Relaxed structures from a DFT study of BN adsorbed on Al-terminated γ-TiAl(110)

They can include metastable forms and reference structures, such as a clean host or a free molecule. Learned potentials proposed many of the starting structures, and made any amorphous part.

A slab (Al48BNTi36), relaxed in rev-vdW-DF2 with the first 48 atoms held:
86
Lattice="12.1905 0 0 -4.0635 11.2331 0 0 0 22.5" pbc="T T F"
Al 0 1.404 6
Al 4.064 1.404 6
Al 8.127 1.404 6
Al 0 4.212 6
Al 4.064 4.212 6
Al 8.127 4.212 6
Al 0 7.021 6
Al 4.064 7.021 6
Al 8.127 7.021 6
Al 0 9.829 6
Al 4.064 9.829 6
Al 8.127 9.829 6
Ti 2.032 0 7.404
Ti 6.095 0 7.404
Ti 10.159 0 7.404
Ti 2.032 2.808 7.404
Ti 6.095 2.808 7.404
Ti 10.159 2.808 7.404
Ti -2.032 5.617 7.404
Ti 2.032 5.617 7.404
Ti 6.095 5.617 7.404
Ti -2.032 8.425 7.404
Ti 2.032 8.425 7.404
Ti 6.095 8.425 7.404
Al 0 1.404 8.808
Al 4.064 1.404 8.808
Al 8.127 1.404 8.808
Al 0 4.212 8.808
Al 4.064 4.212 8.808
Al 8.127 4.212 8.808
Al 0 7.021 8.808
Al 4.064 7.021 8.808
Al 8.127 7.021 8.808
Al 0 9.829 8.808
Al 4.064 9.829 8.808
Al 8.127 9.829 8.808
Ti 2.032 0 10.212
Ti 6.095 0 10.212
Ti 10.159 0 10.212
Ti 2.032 2.808 10.212
Ti 6.095 2.808 10.212
Ti 10.159 2.808 10.212
Ti -2.032 5.617 10.212
Ti 2.032 5.617 10.212
Ti 6.095 5.617 10.212
Ti -2.032 8.425 10.212
Ti 2.032 8.425 10.212
Ti 6.095 8.425 10.212
Al 0.025 1.391 11.614
Al 4.054 1.388 11.628
Al 0.005 4.208 11.639
Al 4.037 4.219 11.62
Al 0.006 7.029 11.634
Al 4.043 7.033 11.628
Al 0.011 9.834 11.643
Al 4.061 9.849 11.638
Al 8.139 9.801 11.627
Al 8.131 1.427 11.657
Al 8.121 4.218 11.658
Al 8.138 6.991 11.654
Ti 5.977 2.814 13.013
Ti 10.2 2.751 13.017
Ti 2.007 5.624 13.048
Ti 6.015 5.628 13.038
Ti 6.079 8.407 13.035
Ti -2.042 11.21 13.028
Ti 6.135 11.212 12.989
Ti 6.13 0.056 13.107
Ti 2.043 2.798 13.051
Ti -2.012 8.402 13.061
Ti 2.044 8.459 13.055
Ti -1.953 5.585 13.163
Al 0.053 1.357 14.344
Al 4.033 1.393 14.368
Al 8.194 1.45 14.447
Al 0.06 4.176 14.445
Al 4.028 4.221 14.371
Al 7.864 4.347 14.423
Al 4.033 7.037 14.362
Al 8.113 7.037 14.359
Al 0.055 7.064 14.384
Al 8.131 9.806 14.359
Al 0.005 9.85 14.361
Al 4.114 9.851 14.377
B 9.982 4.058 14.811
N 9.118 2.984 15.053

A slab (Al48BNTi36), relaxed in rev-vdW-DF2 with the first 48 atoms held:
86
Lattice="12.1905 0 0 -4.0635 11.2331 0 0 0 22.5" pbc="T T F"
Al 0 1.404 6
Al 4.064 1.404 6
Al 8.127 1.404 6
Al 0 4.212 6
Al 4.064 4.212 6
Al 8.127 4.212 6
Al 0 7.021 6
Al 4.064 7.021 6
Al 8.127 7.021 6
Al 0 9.829 6
Al 4.064 9.829 6
Al 8.127 9.829 6
Ti 2.032 0 7.404
Ti 6.095 0 7.404
Ti 10.159 0 7.404
Ti 2.032 2.808 7.404
Ti 6.095 2.808 7.404
Ti 10.159 2.808 7.404
Ti -2.032 5.617 7.404
Ti 2.032 5.617 7.404
Ti 6.095 5.617 7.404
Ti -2.032 8.425 7.404
Ti 2.032 8.425 7.404
Ti 6.095 8.425 7.404
Al 0 1.404 8.808
Al 4.064 1.404 8.808
Al 8.127 1.404 8.808
Al 0 4.212 8.808
Al 4.064 4.212 8.808
Al 8.127 4.212 8.808
Al 0 7.021 8.808
Al 4.064 7.021 8.808
Al 8.127 7.021 8.808
Al 0 9.829 8.808
Al 4.064 9.829 8.808
Al 8.127 9.829 8.808
Ti 2.032 0 10.212
Ti 6.095 0 10.212
Ti 10.159 0 10.212
Ti 2.032 2.808 10.212
Ti 6.095 2.808 10.212
Ti 10.159 2.808 10.212
Ti -2.032 5.617 10.212
Ti 2.032 5.617 10.212
Ti 6.095 5.617 10.212
Ti -2.032 8.425 10.212
Ti 2.032 8.425 10.212
Ti 6.095 8.425 10.212
Al -0.008 1.409 11.63
Al 4.066 1.434 11.648
Al 8.139 1.372 11.601
Al -0.047 4.21 11.627
Al 8.156 4.211 11.6
Al -0.011 7.029 11.627
Al 4.053 6.983 11.649
Al 8.149 7.047 11.601
Al 0.005 9.848 11.637
Al 4.05 9.788 11.628
Al 8.131 9.85 11.625
Al 4.081 4.214 11.733
Ti 6.243 2.775 13.011
Ti 10.132 2.769 13.021
Ti 6.249 5.642 13.014
Ti -2.046 5.655 13.016
Ti 6.129 8.402 13.035
Ti -2.046 8.495 13.004
Ti 2.074 11.209 13.039
Ti 6.05 11.183 13.004
Ti 2.034 0.082 13.081
Ti 1.94 2.863 13.116
Ti 1.911 5.57 13.104
Ti 2.005 8.361 13.084
Al 4.137 1.469 14.339
Al 4.108 6.932 14.332
Al 8.124 9.849 14.347
Al -0.128 1.358 14.354
Al 8.157 1.355 14.356
Al 8.177 4.212 14.352
Al -0.132 7.081 14.361
Al 8.18 7.063 14.352
Al 4.062 9.763 14.359
Al -0.007 9.868 14.358
Al -0.398 4.211 14.541
Al 4.704 4.205 14.642
N 1.417 4.216 14.799
B 2.725 4.24 15.013

A slab (Al48BNTi36), relaxed in rev-vdW-DF2 with the first 48 atoms held:
86
Lattice="12.1905 0 0 -4.0635 11.2331 0 0 0 22.5" pbc="T T F"
Al 0 1.404 6
Al 4.064 1.404 6
Al 8.127 1.404 6
Al 0 4.212 6
Al 4.064 4.212 6
Al 8.127 4.212 6
Al 0 7.021 6
Al 4.064 7.021 6
Al 8.127 7.021 6
Al 0 9.829 6
Al 4.064 9.829 6
Al 8.127 9.829 6
Ti 2.032 0 7.404
Ti 6.095 0 7.404
Ti 10.159 0 7.404
Ti 2.032 2.808 7.404
Ti 6.095 2.808 7.404
Ti 10.159 2.808 7.404
Ti -2.032 5.617 7.404
Ti 2.032 5.617 7.404
Ti 6.095 5.617 7.404
Ti -2.032 8.425 7.404
Ti 2.032 8.425 7.404
Ti 6.095 8.425 7.404
Al 0 1.404 8.808
Al 4.064 1.404 8.808
Al 8.127 1.404 8.808
Al 0 4.212 8.808
Al 4.064 4.212 8.808
Al 8.127 4.212 8.808
Al 0 7.021 8.808
Al 4.064 7.021 8.808
Al 8.127 7.021 8.808
Al 0 9.829 8.808
Al 4.064 9.829 8.808
Al 8.127 9.829 8.808
Ti 2.032 0 10.212
Ti 6.095 0 10.212
Ti 10.159 0 10.212
Ti 2.032 2.808 10.212
Ti 6.095 2.808 10.212
Ti 10.159 2.808 10.212
Ti -2.032 5.617 10.212
Ti 2.032 5.617 10.212
Ti 6.095 5.617 10.212
Ti -2.032 8.425 10.212
Ti 2.032 8.425 10.212
Ti 6.095 8.425 10.212
Al -0.007 1.397 11.649
Al 8.144 1.422 11.642
Al 0.041 4.187 11.612
Al 8.091 4.194 11.613
Al 4.061 6.996 11.642
Al 0.048 7.06 11.633
Al 8.081 7.062 11.635
Al 4.066 9.841 11.627
Al 4.053 1.406 11.656
Al 4.06 4.202 11.664
Al -0.011 9.817 11.659
Al 8.132 9.82 11.661
Ti -2.028 5.657 12.643
Ti 6.106 0.017 13.048
Ti 2.083 8.418 13.041
Ti 6.036 8.416 13.039
Ti 10.144 0.026 13.055
Ti 1.981 2.799 13.09
Ti 6.137 2.822 13.092
Ti 2.002 5.603 13.1
Ti 6.122 5.605 13.103
Ti -2.024 11.18 13.091
Ti 10.168 2.926 13.153
Ti -2.023 8.252 13.345
Al 0.002 1.376 14.377
Al 4.059 1.415 14.364
Al 8.131 1.409 14.371
Al 4.055 4.196 14.369
Al 4.061 6.995 14.377
Al 0.065 9.836 14.379
Al 4.07 9.833 14.363
Al 8.055 9.826 14.371
Al -0.024 4.297 14.494
Al 8.163 4.303 14.492
N 10.163 4.705 14.525
Al 0.118 7.022 14.504
Al 8.015 7.026 14.498
B -2.029 6.212 14.709
